Relaxed structures from a DFT study of Cu substituting for Al at the coincidence interface of Al-terminated θ-CuAl2(001) with two sheets of graphene

They can include metastable forms and reference structures, such as a clean host or a free molecule. Learned potentials proposed many of the starting structures, and made any amorphous part.

A periodic cell (Al63Cu33), relaxed in r2SCAN+rVV10:
96
Lattice="11.9776 0 0 0 11.9776 0 0 0 9.5793" pbc="T T T"
Al 2.074 0.958 0.005
Al 8.061 0.96 0.003
Al 5.085 2.037 0.005
Al 11.142 2.133 0.004
Cu 1.012 3.981 -0.001
Al 6.983 3.95 0.002
Al 3.953 5.011 0.005
Al 9.969 5.044 0.001
Al 2.042 6.924 0.002
Al 8.043 6.947 0.002
Al 5.056 8.024 0.003
Al 11.046 8.054 0.003
Al 6.965 9.935 0.002
Al 0.982 9.954 0.003
Al 3.978 11.014 0.002
Al 9.966 11.031 0.004
Cu 0.027 0.021 1.199
Cu 3.045 2.967 1.197
Cu 9.029 2.998 1.197
Cu 0 6.016 1.194
Cu 6.005 5.984 1.2
Cu 3.015 8.975 1.2
Cu 9.003 8.988 1.201
Cu 6.02 11.974 1.201
Al 2.021 4.989 2.319
Al 3.979 0.948 2.397
Al 9.97 0.963 2.388
Al 6.982 2.043 2.396
Al 0.996 2.062 2.379
Al 5.063 3.942 2.399
Al 11.074 3.964 2.376
Al 8.053 5.037 2.398
Al 3.944 6.913 2.395
Al 9.955 6.946 2.397
Al 0.974 8.033 2.398
Al 6.963 8.028 2.401
Al 5.061 9.934 2.399
Al 11.051 9.952 2.397
Al 2.067 11.023 2.399
Al 8.061 11.03 2.397
Cu 0.032 0.016 3.595
Cu 6.019 0.004 3.596
Cu 3.025 2.996 3.594
Cu 9.025 3.004 3.593
Cu 0.027 5.993 3.593
Cu 6.005 5.988 3.594
Cu 3.02 8.976 3.593
Cu 9.012 8.988 3.596
Al 2.075 0.957 4.794
Al 8.065 0.962 4.792
Al 5.066 2.045 4.793
Al 11.065 2.058 4.792
Al 6.972 3.948 4.791
Al 1 3.968 4.793
Al 3.966 5.033 4.793
Al 9.964 5.046 4.791
Al 2.065 6.937 4.792
Al 8.043 6.95 4.794
Al 5.061 8.028 4.793
Al 11.053 8.033 4.792
Al 0.979 9.942 4.793
Al 6.969 9.938 4.792
Al 3.979 11.015 4.793
Al 9.967 11.034 4.794
Cu 0.034 0.016 5.992
Cu 6.021 0.003 5.988
Cu 3.022 2.997 5.993
Cu 9.024 3.005 5.991
Cu 0.029 5.993 5.991
Cu 6.006 5.987 5.992
Cu 3.019 8.977 5.991
Cu 9.011 8.989 5.99
Al 3.978 0.946 7.187
Al 9.97 0.964 7.196
Al 6.983 2.043 7.187
Al 0.995 2.063 7.21
Al 5.064 3.942 7.187
Al 11.074 3.964 7.208
Al 8.051 5.036 7.189
Al 3.945 6.915 7.19
Al 9.954 6.947 7.187
Al 0.975 8.033 7.185
Al 6.964 8.027 7.186
Al 5.062 9.933 7.185
Al 11.053 9.951 7.19
Al 2.067 11.024 7.189
Al 8.06 11.03 7.189
Al 2.021 4.991 7.269
Cu 0.026 0.021 8.388
Cu 3.049 2.967 8.39
Cu 9.03 2.998 8.386
Cu 6.003 5.984 8.387
Cu 11.975 6.018 8.388
Cu 3.016 8.973 8.385
Cu 9.005 8.988 8.384
Cu 6.018 11.975 8.384

A periodic cell (Al59C80Cu31), relaxed in r2SCAN+rVV10 with the first 58 atoms held:
170
Lattice="5.9905 5.9905 0 -11.981 5.9905 0 -0.4196 -0.4196 19.7198" pbc="T T T"
C -1.664 1.918 14.944
C -3.055 2.309 14.935
C 0.729 2.502 14.941
C -0.66 2.914 14.92
C -5.859 3.106 14.927
C -7.25 3.51 14.918
C -1.061 4.307 14.917
C -2.451 4.716 14.936
C -7.655 4.902 14.927
C -9.041 5.315 14.938
C -0.06 5.302 14.94
C -5.254 5.507 14.93
C 3.722 5.499 14.941
C 2.335 5.91 14.925
C -2.864 6.102 14.932
C -4.254 6.506 14.918
C -9.45 6.704 14.92
C -10.842 7.105 14.925
C 1.934 7.302 14.92
C -8.452 7.706 14.935
C 0.545 7.71 14.938
C -4.659 7.897 14.932
C -6.044 8.309 14.936
C -2.257 8.504 14.942
C -8.843 9.097 14.944
C -6.454 9.7 14.917
C -7.846 10.1 14.92
C -5.459 10.701 14.94
C -1.261 0.516 14.996
C 1.737 3.51 14.996
C -3.456 3.708 14.985
C -4.858 4.113 14.963
C 1.332 4.911 14.953
C -6.648 5.902 14.963
C -11.84 6.102 14.953
C -0.46 6.701 14.998
C -1.862 7.109 14.981
C -7.053 7.305 14.985
C -3.652 8.898 14.981
C -4.059 10.301 14.998
Cu -1.098 0.675 17.244
Cu 1.895 3.673 17.244
Cu -3.961 3.789 17.232
Cu -6.971 6.799 17.232
Cu -0.973 6.787 17.231
Cu -3.974 9.788 17.231
Al -3.086 1.701 18.49
Al -6.033 2.825 18.484
Al -0.11 2.755 18.494
Al -7.935 4.728 18.484
Al -1.942 4.727 18.487
Al 3.975 4.66 18.494
Al -10.982 5.792 18.486
Al -4.933 5.828 18.483
Al 1.022 5.769 18.486
Al -9.06 7.675 18.49
Al -3.03 7.73 18.478
Al -6.034 8.819 18.487
Al 1.43 2.115 1.124
Al -1.542 3.211 1.103
Al -5.633 5.13 1.081
Al 0.347 5.118 1.114
Al -8.635 6.234 1.093
Al -2.635 6.229 1.099
Al 3.334 6.201 1.126
Al -4.529 8.126 1.099
Al 1.464 8.116 1.094
Al -7.549 9.218 1.105
Al -1.532 9.227 1.1
Al -5.645 11.111 1.114
Cu -0.608 1.169 2.321
Cu -3.585 4.171 2.27
Cu 2.387 4.162 2.321
Cu -6.588 7.178 2.269
Cu -0.585 7.169 2.282
Cu -3.591 10.175 2.281
Al -2.627 2.13 3.486
Al -5.629 3.213 3.465
Al 0.372 3.189 3.533
Al -7.548 5.137 3.464
Al -1.546 5.128 3.461
Al 4.408 5.144 3.533
Al -10.553 6.209 3.49
Al -4.552 6.207 3.454
Al 1.437 6.197 3.493
Al -8.631 8.134 3.486
Al -2.617 8.145 3.468
Al -5.633 9.216 3.461
Cu -3.593 4.169 4.65
Cu -6.59 7.169 4.65
Cu -0.597 1.171 4.739
Cu 2.39 4.174 4.739
Cu -0.598 7.174 4.669
Cu -3.587 10.165 4.669
Al -4.535 2.11 5.82
Al -1.554 3.233 5.845
Al -5.664 5.099 5.792
Al -8.648 6.228 5.819
Al -2.652 6.222 5.79
Al -4.537 8.111 5.79
Al -7.526 9.206 5.846
Al 1.425 2.155 5.944
Al 0.34 5.139 5.857
Al 3.372 6.193 5.944
Al -1.585 9.173 5.911
Al -5.626 11.103 5.856
Cu -3.611 4.163 7.072
Cu -6.595 7.15 7.074
Cu -0.595 7.179 7.108
Cu -3.582 10.168 7.106
Cu -0.591 1.18 7.235
Cu 2.399 4.179 7.234
Cu -2.892 7.876 7.806
Al -2.691 2.145 8.125
Al -5.659 3.249 8.088
Al 0.127 3.45 8.092
Al 4.668 4.901 8.093
Al -7.51 5.101 8.088
Al -10.449 6.221 8.124
Al -4.589 6.167 8.111
Al 1.45 6.297 8.126
Al -8.614 8.075 8.127
Al -1.748 5.335 8.224
Al -5.429 9.015 8.223
C -1.177 0.624 11.618
C -2.57 1.027 11.616
C 1.218 1.224 11.612
C -0.175 1.627 11.616
C 2.221 2.227 11.616
C -2.975 2.42 11.611
C -4.369 2.826 11.613
C -0.579 3.02 11.614
C -1.971 3.424 11.612
C -7.168 3.619 11.622
C 1.818 3.619 11.618
C -8.56 4.023 11.613
C 0.425 4.024 11.614
C -4.773 4.218 11.624
C 4.214 4.218 11.613
C -6.165 4.622 11.63
C 2.821 4.622 11.616
C -2.377 4.817 11.608
C -3.769 5.222 11.619
C 5.218 5.221 11.613
C -8.964 5.415 11.609
C 0.021 5.416 11.61
C -10.358 5.821 11.605
C -1.372 5.822 11.604
C -6.569 6.014 11.624
C 2.418 6.014 11.613
C -7.962 6.418 11.613
C 1.024 6.419 11.605
C -4.173 6.615 11.619
C -5.566 7.018 11.619
C -1.777 7.215 11.612
C -3.169 7.618 11.617
C -8.367 7.813 11.611
C 0.619 7.813 11.608
C -0.774 8.217 11.613
C -5.97 8.411 11.609
C -7.363 8.816 11.612
C -3.572 9.01 11.612
C -4.966 9.415 11.605
C -5.371 10.808 11.609
Cu -1.041 0.732 19.628
Cu 1.951 3.731 19.63
Cu -3.997 3.766 19.6
Cu -6.994 6.765 19.6
Cu -1.004 6.761 19.608
Cu -4 9.756 19.607

A periodic cell (Al59C80Cu31), relaxed in r2SCAN+rVV10 with the first 58 atoms held:
170
Lattice="5.9905 5.9905 0 -11.981 5.9905 0 -0.4196 -0.4196 19.7198" pbc="T T T"
C -1.664 1.918 14.944
C -3.055 2.309 14.935
C 0.729 2.502 14.941
C -0.66 2.914 14.92
C -5.859 3.106 14.927
C -7.25 3.51 14.918
C -1.061 4.307 14.917
C -2.451 4.716 14.936
C -7.655 4.902 14.927
C -9.041 5.315 14.938
C -0.06 5.302 14.94
C -5.254 5.507 14.93
C 3.722 5.499 14.941
C 2.335 5.91 14.925
C -2.864 6.102 14.932
C -4.254 6.506 14.918
C -9.45 6.704 14.92
C -10.842 7.105 14.925
C 1.934 7.302 14.92
C -8.452 7.706 14.935
C 0.545 7.71 14.938
C -4.659 7.897 14.932
C -6.044 8.309 14.936
C -2.257 8.504 14.942
C -8.843 9.097 14.944
C -6.454 9.7 14.917
C -7.846 10.1 14.92
C -5.459 10.701 14.94
C -1.261 0.516 14.996
C 1.737 3.51 14.996
C -3.456 3.708 14.985
C -4.858 4.113 14.963
C 1.332 4.911 14.953
C -6.648 5.902 14.963
C -11.84 6.102 14.953
C -0.46 6.701 14.998
C -1.862 7.109 14.981
C -7.053 7.305 14.985
C -3.652 8.898 14.981
C -4.059 10.301 14.998
Cu -1.098 0.675 17.244
Cu 1.895 3.673 17.244
Cu -3.961 3.789 17.232
Cu -6.971 6.799 17.232
Cu -0.973 6.787 17.231
Cu -3.974 9.788 17.231
Al -3.086 1.701 18.49
Al -6.033 2.825 18.484
Al -0.11 2.755 18.494
Al -7.935 4.728 18.484
Al -1.942 4.727 18.487
Al 3.975 4.66 18.494
Al -10.982 5.792 18.486
Al -4.933 5.828 18.483
Al 1.022 5.769 18.486
Al -9.06 7.675 18.49
Al -3.03 7.73 18.478
Al -6.034 8.819 18.487
Al 1.43 2.115 1.125
Al -1.545 3.21 1.105
Al -5.629 5.134 1.082
Al 0.348 5.116 1.115
Al -8.632 6.237 1.093
Al -2.638 6.23 1.099
Al 3.334 6.2 1.123
Al -4.531 8.126 1.098
Al 1.466 8.119 1.093
Al -7.548 9.216 1.104
Al -1.529 9.23 1.1
Al -5.648 11.11 1.112
Cu -0.608 1.172 2.32
Cu -3.583 4.175 2.279
Cu 2.39 4.165 2.321
Cu -6.586 7.179 2.278
Cu -0.584 7.17 2.274
Cu -3.589 10.179 2.272
Al -2.627 2.141 3.49
Al -5.619 3.219 3.465
Al 0.375 3.194 3.531
Al -7.537 5.142 3.465
Al -1.546 5.131 3.464
Al 4.413 5.147 3.531
Al -10.552 6.219 3.485
Al -4.561 6.199 3.466
Al 1.447 6.202 3.488
Al -8.62 8.138 3.491
Al -2.627 8.137 3.456
Al -5.631 9.217 3.459
Cu -0.601 1.181 4.737
Cu -3.592 4.178 4.668
Cu 2.4 4.171 4.738
Cu -6.583 7.171 4.666
Cu -0.591 7.176 4.654
Cu -3.586 10.175 4.651
Al -4.524 2.126 5.822
Al -8.636 6.242 5.818
Al -2.645 6.232 5.792
Al -4.53 8.121 5.789
Al -1.517 9.244 5.798
Al -5.628 11.105 5.846
Al 1.424 2.153 5.939
Al -1.555 3.235 5.856
Al 0.34 5.138 5.851
Al -5.596 5.17 5.907
Al 3.369 6.193 5.941
Al -7.526 9.204 5.854
Cu -3.598 4.174 7.105
Cu -6.589 7.167 7.105
Cu -0.587 7.195 7.08
Cu -3.571 10.18 7.073
Cu -0.601 1.18 7.232
Cu 2.401 4.173 7.232
Cu -4.296 6.463 7.801
Al -2.723 2.128 8.123
Al -5.666 3.261 8.086
Al 0.141 3.44 8.094
Al 4.669 4.904 8.091
Al -7.517 5.11 8.09
Al -10.482 6.207 8.124
Al 1.433 6.267 8.128
Al -8.634 8.046 8.123
Al -2.599 8.172 8.111
Al -1.739 5.315 8.214
Al -5.434 9.01 8.222
C -1.13 0.694 11.613
C -2.522 1.097 11.61
C 1.265 1.295 11.609
C -0.127 1.698 11.611
C 2.268 2.297 11.609
C -2.927 2.491 11.602
C -4.321 2.896 11.604
C -0.532 3.09 11.609
C -1.924 3.494 11.603
C -7.12 3.69 11.624
C 1.865 3.69 11.613
C -8.512 4.093 11.619
C 0.472 4.094 11.611
C -4.725 4.289 11.609
C 4.261 4.288 11.607
C -6.117 4.693 11.619
C 2.869 4.692 11.611
C -2.329 4.888 11.599
C -3.722 5.292 11.604
C 5.265 5.292 11.61
C -8.917 5.486 11.608
C 0.069 5.487 11.609
C -10.311 5.891 11.604
C -1.325 5.891 11.604
C -6.521 6.085 11.61
C 2.466 6.085 11.61
C -7.914 6.489 11.604
C 1.072 6.49 11.605
C -4.126 6.684 11.608
C -5.518 7.087 11.604
C -1.729 7.285 11.617
C -3.122 7.687 11.617
C -8.319 7.883 11.601
C 0.667 7.884 11.607
C -0.726 8.288 11.619
C -5.923 8.481 11.599
C -7.316 8.886 11.603
C -3.525 9.081 11.617
C -4.918 9.485 11.605
C -5.323 10.879 11.609
Cu -1.041 0.731 19.628
Cu 1.951 3.729 19.63
Cu -3.995 3.766 19.603
Cu -6.995 6.766 19.602
Cu -1.005 6.762 19.605
Cu -3.998 9.756 19.604

A periodic cell (Al59C80Cu31), relaxed in r2SCAN+rVV10 with the first 58 atoms held:
170
Lattice="5.9905 5.9905 0 -11.981 5.9905 0 -0.4196 -0.4196 19.7198" pbc="T T T"
C -1.664 1.918 14.944
C -3.055 2.309 14.935
C 0.729 2.502 14.941
C -0.66 2.914 14.92
C -5.859 3.106 14.927
C -7.25 3.51 14.918
C -1.061 4.307 14.917
C -2.451 4.716 14.936
C -7.655 4.902 14.927
C -9.041 5.315 14.938
C -0.06 5.302 14.94
C -5.254 5.507 14.93
C 3.722 5.499 14.941
C 2.335 5.91 14.925
C -2.864 6.102 14.932
C -4.254 6.506 14.918
C -9.45 6.704 14.92
C -10.842 7.105 14.925
C 1.934 7.302 14.92
C -8.452 7.706 14.935
C 0.545 7.71 14.938
C -4.659 7.897 14.932
C -6.044 8.309 14.936
C -2.257 8.504 14.942
C -8.843 9.097 14.944
C -6.454 9.7 14.917
C -7.846 10.1 14.92
C -5.459 10.701 14.94
C -1.261 0.516 14.996
C 1.737 3.51 14.996
C -3.456 3.708 14.985
C -4.858 4.113 14.963
C 1.332 4.911 14.953
C -6.648 5.902 14.963
C -11.84 6.102 14.953
C -0.46 6.701 14.998
C -1.862 7.109 14.981
C -7.053 7.305 14.985
C -3.652 8.898 14.981
C -4.059 10.301 14.998
Cu -1.098 0.675 17.244
Cu 1.895 3.673 17.244
Cu -3.961 3.789 17.232
Cu -6.971 6.799 17.232
Cu -0.973 6.787 17.231
Cu -3.974 9.788 17.231
Al -3.086 1.701 18.49
Al -6.033 2.825 18.484
Al -0.11 2.755 18.494
Al -7.935 4.728 18.484
Al -1.942 4.727 18.487
Al 3.975 4.66 18.494
Al -10.982 5.792 18.486
Al -4.933 5.828 18.483
Al 1.022 5.769 18.486
Al -9.06 7.675 18.49
Al -3.03 7.73 18.478
Al -6.034 8.819 18.487
Al 1.438 2.108 1.113
Al -1.542 3.211 1.096
Al -5.634 5.133 1.083
Al 0.339 5.122 1.114
Al -8.626 6.224 1.106
Al -2.635 6.237 1.1
Al 3.329 6.203 1.11
Al -4.529 8.127 1.102
Al 1.456 8.12 1.102
Al -7.547 9.213 1.1
Al -1.534 9.224 1.111
Al -5.639 11.1 1.113
Cu -0.606 1.161 2.292
Cu -3.585 4.176 2.267
Cu 2.388 4.161 2.298
Cu -6.582 7.174 2.283
Cu -0.59 7.176 2.298
Cu -3.584 10.168 2.3
Al -2.629 2.126 3.462
Al -5.631 3.216 3.479
Al 0.365 3.188 3.493
Al -7.562 5.148 3.497
Al -1.544 5.136 3.467
Al 4.417 5.124 3.491
Al -10.539 6.197 3.491
Al -4.549 6.21 3.454
Al 1.43 6.197 3.491
Al -8.626 8.127 3.479
Al -2.62 8.138 3.494
Al -5.619 9.204 3.48
Cu -3.579 4.159 4.641
Cu -0.596 1.158 4.686
Cu 2.385 4.166 4.699
Cu -6.6 7.174 4.672
Cu -0.602 7.169 4.705
Cu -3.59 10.151 4.707
Al -4.556 2.13 5.841
Al 1.474 2.09 5.849
Al -1.522 3.219 5.815
Al -5.64 5.113 5.772
Al -2.664 6.197 5.821
Al -4.549 8.095 5.826
Al -7.536 9.226 5.847
Al 0.35 5.128 5.862
Al -8.594 6.15 5.945
Al 3.342 6.219 5.855
Al -1.56 9.196 5.918
Al -5.617 11.105 5.858
Cu -0.581 1.172 7.139
Cu -3.57 4.152 7.063
Cu -6.581 7.224 7.098
Cu 2.4 4.181 7.161
Cu -0.638 7.164 7.178
Cu -3.568 10.1 7.181
Cu -7.256 4.988 7.805
Al -2.643 2.126 8.092
Al -5.607 3.232 8.128
Al 0.306 3.265 8.089
Al -1.564 5.09 8.116
Al 4.501 5.084 8.102
Al -10.488 6.198 8.131
Al 1.488 6.293 8.1
Al -2.899 7.858 8.071
Al -8.671 8.066 8.103
Al -5.641 9.228 8.132
Al -4.789 5.978 8.236
C -1.315 0.52 11.624
C 1.081 1.12 11.617
C -0.312 1.523 11.622
C 2.084 2.122 11.62
C -3.112 2.316 11.617
C -4.506 2.721 11.616
C -0.716 2.915 11.62
C -2.109 3.32 11.616
C -7.306 3.515 11.617
C 1.68 3.514 11.622
C 0.288 3.919 11.62
C -4.911 4.114 11.625
C 4.076 4.114 11.617
C -6.303 4.518 11.626
C 2.684 4.518 11.62
C -2.514 4.712 11.613
C -3.907 5.117 11.622
C 5.08 5.117 11.619
C -9.102 5.311 11.605
C -0.117 5.311 11.614
C -10.495 5.716 11.606
C -1.51 5.716 11.609
C -6.707 5.91 11.62
C 2.28 5.91 11.617
C -8.099 6.314 11.609
C 0.887 6.315 11.609
C -4.311 6.51 11.624
C -5.704 6.913 11.619
C 3.283 6.913 11.622
C -1.915 7.11 11.616
C -3.307 7.514 11.624
C -8.504 7.707 11.61
C 0.481 7.709 11.611
C -0.911 8.113 11.614
C -6.108 8.307 11.61
C -7.501 8.711 11.612
C -3.71 8.906 11.616
C -5.104 9.311 11.608
C -2.707 9.91 11.611
C -5.509 10.704 11.613
Cu -1.038 0.728 19.617
Cu 1.948 3.73 19.62
Cu -3.997 3.766 19.6
Cu -6.995 6.764 19.605
Cu -1.003 6.763 19.612
Cu -3.996 9.756 19.614

A periodic cell (Al59C80Cu31), relaxed in r2SCAN+rVV10 with the first 58 atoms held:
170
Lattice="5.9905 5.9905 0 -11.981 5.9905 0 -0.4196 -0.4196 19.7198" pbc="T T T"
C -1.664 1.918 14.944
C -3.055 2.309 14.935
C 0.729 2.502 14.941
C -0.66 2.914 14.92
C -5.859 3.106 14.927
C -7.25 3.51 14.918
C -1.061 4.307 14.917
C -2.451 4.716 14.936
C -7.655 4.902 14.927
C -9.041 5.315 14.938
C -0.06 5.302 14.94
C -5.254 5.507 14.93
C 3.722 5.499 14.941
C 2.335 5.91 14.925
C -2.864 6.102 14.932
C -4.254 6.506 14.918
C -9.45 6.704 14.92
C -10.842 7.105 14.925
C 1.934 7.302 14.92
C -8.452 7.706 14.935
C 0.545 7.71 14.938
C -4.659 7.897 14.932
C -6.044 8.309 14.936
C -2.257 8.504 14.942
C -8.843 9.097 14.944
C -6.454 9.7 14.917
C -7.846 10.1 14.92
C -5.459 10.701 14.94
C -1.261 0.516 14.996
C 1.737 3.51 14.996
C -3.456 3.708 14.985
C -4.858 4.113 14.963
C 1.332 4.911 14.953
C -6.648 5.902 14.963
C -11.84 6.102 14.953
C -0.46 6.701 14.998
C -1.862 7.109 14.981
C -7.053 7.305 14.985
C -3.652 8.898 14.981
C -4.059 10.301 14.998
Cu -1.098 0.675 17.244
Cu 1.895 3.673 17.244
Cu -3.961 3.789 17.232
Cu -6.971 6.799 17.232
Cu -0.973 6.787 17.231
Cu -3.974 9.788 17.231
Al -3.086 1.701 18.49
Al -6.033 2.825 18.484
Al -0.11 2.755 18.494
Al -7.935 4.728 18.484
Al -1.942 4.727 18.487
Al 3.975 4.66 18.494
Al -10.982 5.792 18.486
Al -4.933 5.828 18.483
Al 1.022 5.769 18.486
Al -9.06 7.675 18.49
Al -3.03 7.73 18.478
Al -6.034 8.819 18.487
Al 1.431 2.115 1.114
Al -1.554 3.223 1.107
Al -5.628 5.134 1.092
Al 0.337 5.131 1.115
Al -8.633 6.234 1.092
Al -2.634 6.229 1.113
Al 3.32 6.214 1.105
Al -4.528 8.12 1.091
Al 1.451 8.133 1.113
Al -7.548 9.219 1.092
Al -1.531 9.225 1.107
Al -5.653 11.107 1.103
Cu -0.622 1.181 2.291
Cu -3.591 4.183 2.307
Cu 2.379 4.175 2.294
Cu -6.586 7.178 2.272
Cu -0.596 7.176 2.309
Cu -3.593 10.172 2.266
Al -2.648 2.155 3.496
Al -5.618 3.209 3.51
Al 0.343 3.22 3.483
Al -7.547 5.14 3.451
Al 4.411 5.141 3.489
Al -1.575 5.156 3.519
Al -10.558 6.217 3.465
Al -4.56 6.211 3.474
Al 1.424 6.215 3.494
Al -2.633 8.132 3.469
Al -8.622 8.151 3.473
Al -5.643 9.218 3.454
Cu -3.606 10.168 4.641
Cu -0.615 1.187 4.681
Cu -3.608 4.189 4.721
Cu 2.382 4.184 4.686
Cu -6.599 7.188 4.657
Cu -0.605 7.181 4.721
Al 1.439 2.133 5.824
Al -5.666 5.152 5.825
Al -8.654 6.233 5.778
Al 3.322 6.232 5.849
Al -4.552 8.118 5.806
Al -1.568 9.244 5.823
Al -5.673 11.102 5.808
Al -4.576 2.167 5.93
Al -1.556 3.232 5.869
Al 0.341 5.136 5.867
Al -2.642 6.22 5.899
Al -7.589 9.188 5.912
Cu -0.62 1.174 7.123
Cu 2.392 4.192 7.133
Cu -6.589 7.185 7.088
Cu -3.62 10.164 7.06
Cu -3.627 4.191 7.205
Cu -0.611 7.211 7.204
Cu -8.866 7.887 7.802
Al -2.673 2.102 8.13
Al -5.91 3.501 8.064
Al -1.44 5.023 8.105
Al 4.499 5.063 8.09
Al -10.571 6.184 8.117
Al 1.484 6.239 8.134
Al -4.55 6.3 8.101
Al -2.708 8.14 8.099
Al -5.631 9.209 8.108
Al 0.429 3.162 8.165
Al -7.796 5.395 8.241
C -1.15 0.543 11.627
C -2.543 0.947 11.623
C -0.147 1.547 11.624
C -2.948 2.34 11.614
C -4.341 2.745 11.615
C -0.552 2.939 11.621
C -1.944 3.344 11.616
C -7.141 3.539 11.632
C 1.845 3.538 11.619
C -8.533 3.942 11.627
C 0.452 3.943 11.62
C -4.745 4.138 11.624
C -6.138 4.542 11.632
C 2.848 4.542 11.617
C -2.349 4.736 11.613
C -3.742 5.141 11.62
C -8.938 5.335 11.618
C 0.048 5.335 11.617
C -10.332 5.74 11.619
C -1.345 5.74 11.613
C -6.541 5.934 11.623
C 2.445 5.934 11.619
C -7.935 6.339 11.612
C 1.051 6.339 11.611
C -4.146 6.534 11.623
C -5.539 6.938 11.616
C -10.736 7.134 11.619
C -1.75 7.134 11.624
C -3.142 7.537 11.629
C -8.34 7.733 11.608
C 0.646 7.733 11.614
C -9.732 8.137 11.616
C -0.746 8.137 11.624
C -5.944 8.331 11.607
C -7.337 8.735 11.607
C -3.546 8.93 11.625
C -4.94 9.335 11.614
C -7.74 10.128 11.615
C -5.344 10.727 11.622
C -6.737 11.131 11.623
Cu -1.043 0.734 19.617
Cu 1.946 3.732 19.619
Cu -3.999 3.768 19.615
Cu -6.995 6.763 19.599
Cu -1.006 6.764 19.617
Cu -3.999 9.757 19.601

A periodic cell (Al59C80Cu31), relaxed in r2SCAN+rVV10 with the first 58 atoms held:
170
Lattice="5.9905 5.9905 0 -11.981 5.9905 0 -0.4196 -0.4196 19.7198" pbc="T T T"
C -1.664 1.918 14.944
C -3.055 2.309 14.935
C 0.729 2.502 14.941
C -0.66 2.914 14.92
C -5.859 3.106 14.927
C -7.25 3.51 14.918
C -1.061 4.307 14.917
C -2.451 4.716 14.936
C -7.655 4.902 14.927
C -9.041 5.315 14.938
C -0.06 5.302 14.94
C -5.254 5.507 14.93
C 3.722 5.499 14.941
C 2.335 5.91 14.925
C -2.864 6.102 14.932
C -4.254 6.506 14.918
C -9.45 6.704 14.92
C -10.842 7.105 14.925
C 1.934 7.302 14.92
C -8.452 7.706 14.935
C 0.545 7.71 14.938
C -4.659 7.897 14.932
C -6.044 8.309 14.936
C -2.257 8.504 14.942
C -8.843 9.097 14.944
C -6.454 9.7 14.917
C -7.846 10.1 14.92
C -5.459 10.701 14.94
C -1.261 0.516 14.996
C 1.737 3.51 14.996
C -3.456 3.708 14.985
C -4.858 4.113 14.963
C 1.332 4.911 14.953
C -6.648 5.902 14.963
C -11.84 6.102 14.953
C -0.46 6.701 14.998
C -1.862 7.109 14.981
C -7.053 7.305 14.985
C -3.652 8.898 14.981
C -4.059 10.301 14.998
Cu -1.098 0.675 17.244
Cu 1.895 3.673 17.244
Cu -3.961 3.789 17.232
Cu -6.971 6.799 17.232
Cu -0.973 6.787 17.231
Cu -3.974 9.788 17.231
Al -3.086 1.701 18.49
Al -6.033 2.825 18.484
Al -0.11 2.755 18.494
Al -7.935 4.728 18.484
Al -1.942 4.727 18.487
Al 3.975 4.66 18.494
Al -10.982 5.792 18.486
Al -4.933 5.828 18.483
Al 1.022 5.769 18.486
Al -9.06 7.675 18.49
Al -3.03 7.73 18.478
Al -6.034 8.819 18.487
Al 1.434 2.11 1.107
Al -1.552 3.218 1.105
Al -5.624 5.128 1.092
Al 0.337 5.126 1.113
Al -8.631 6.227 1.097
Al -2.631 6.223 1.114
Al 3.322 6.213 1.103
Al -4.522 8.119 1.091
Al 1.451 8.128 1.116
Al -7.54 9.217 1.092
Al -1.53 9.219 1.113
Al -5.643 11.102 1.101
Cu -0.614 1.172 2.287
Cu -3.586 4.178 2.308
Cu 2.385 4.17 2.281
Cu -6.576 7.169 2.265
Cu -0.591 7.173 2.314
Cu -3.584 10.165 2.281
Al -2.633 2.147 3.49
Al -5.608 3.2 3.52
Al 0.35 3.213 3.471
Al -7.537 5.13 3.457
Al 4.43 5.131 3.475
Al -1.567 5.153 3.521
Al -10.558 6.194 3.474
Al -4.542 6.204 3.475
Al 1.429 6.214 3.49
Al -8.623 8.131 3.459
Al -2.622 8.132 3.485
Al -5.62 9.209 3.461
Cu -6.582 7.176 4.642
Cu -0.596 1.171 4.675
Cu -3.587 4.171 4.722
Cu 2.394 4.18 4.663
Cu -0.601 7.176 4.731
Cu -3.592 10.163 4.671
Al 1.46 2.124 5.801
Al -5.655 5.133 5.825
Al -8.634 6.228 5.784
Al 3.345 6.238 5.83
Al -4.53 8.111 5.815
Al -7.512 9.244 5.796
Al -4.565 2.15 5.929
Al -1.534 3.212 5.851
Al 0.355 5.119 5.856
Al -2.631 6.195 5.92
Al -1.559 9.223 5.856
Al -5.593 11.155 5.918
Cu -0.591 1.168 7.117
Cu 2.415 4.194 7.091
Cu -6.582 7.195 7.063
Cu -3.593 10.152 7.114
Cu -3.6 4.167 7.206
Cu -0.609 7.176 7.224
Cu -10.262 6.458 7.803
Al -2.629 2.073 8.126
Al -5.861 3.449 8.078
Al -1.365 4.935 8.088
Al 4.476 5.093 8.095
Al -4.6 6.224 8.131
Al 1.498 6.235 8.12
Al -2.754 8.073 8.106
Al -8.578 8.184 8.124
Al -5.656 9.23 8.092
Al 0.511 3.057 8.197
Al -7.742 5.342 8.221
C -0.321 1.339 11.615
C -1.713 1.744 11.618
C 0.683 2.343 11.618
C -4.513 2.539 11.618
C -5.907 2.943 11.617
C -2.117 3.138 11.618
C -3.51 3.542 11.618
C 0.278 3.737 11.623
C -1.115 4.141 11.623
C -6.311 4.336 11.625
C 2.674 4.336 11.618
C -7.704 4.74 11.619
C 1.282 4.74 11.62
C -3.914 4.935 11.619
C -5.308 5.338 11.622
C 3.678 5.339 11.618
C -10.504 5.535 11.611
C -1.519 5.534 11.617
C -11.897 5.938 11.613
C -2.912 5.938 11.62
C -8.109 6.134 11.617
C 0.877 6.134 11.618
C -9.502 6.538 11.618
C -0.516 6.538 11.617
C -5.712 6.733 11.621
C 3.273 6.732 11.623
C -7.105 7.137 11.62
C 1.881 7.137 11.622
C -3.317 7.331 11.623
C -4.709 7.735 11.623
C -9.906 7.929 11.621
C -0.92 7.93 11.616
C -2.313 8.334 11.616
C -7.508 8.53 11.62
C -8.903 8.933 11.618
C -5.113 9.129 11.616
C -6.506 9.533 11.622
C -2.717 9.728 11.615
C -4.109 10.133 11.613
C -6.91 10.925 11.618
Cu -1.042 0.733 19.615
Cu 1.949 3.73 19.613
Cu -3.997 3.764 19.615
Cu -6.995 6.762 19.598
Cu -1.006 6.762 19.619
Cu -3.994 9.754 19.607
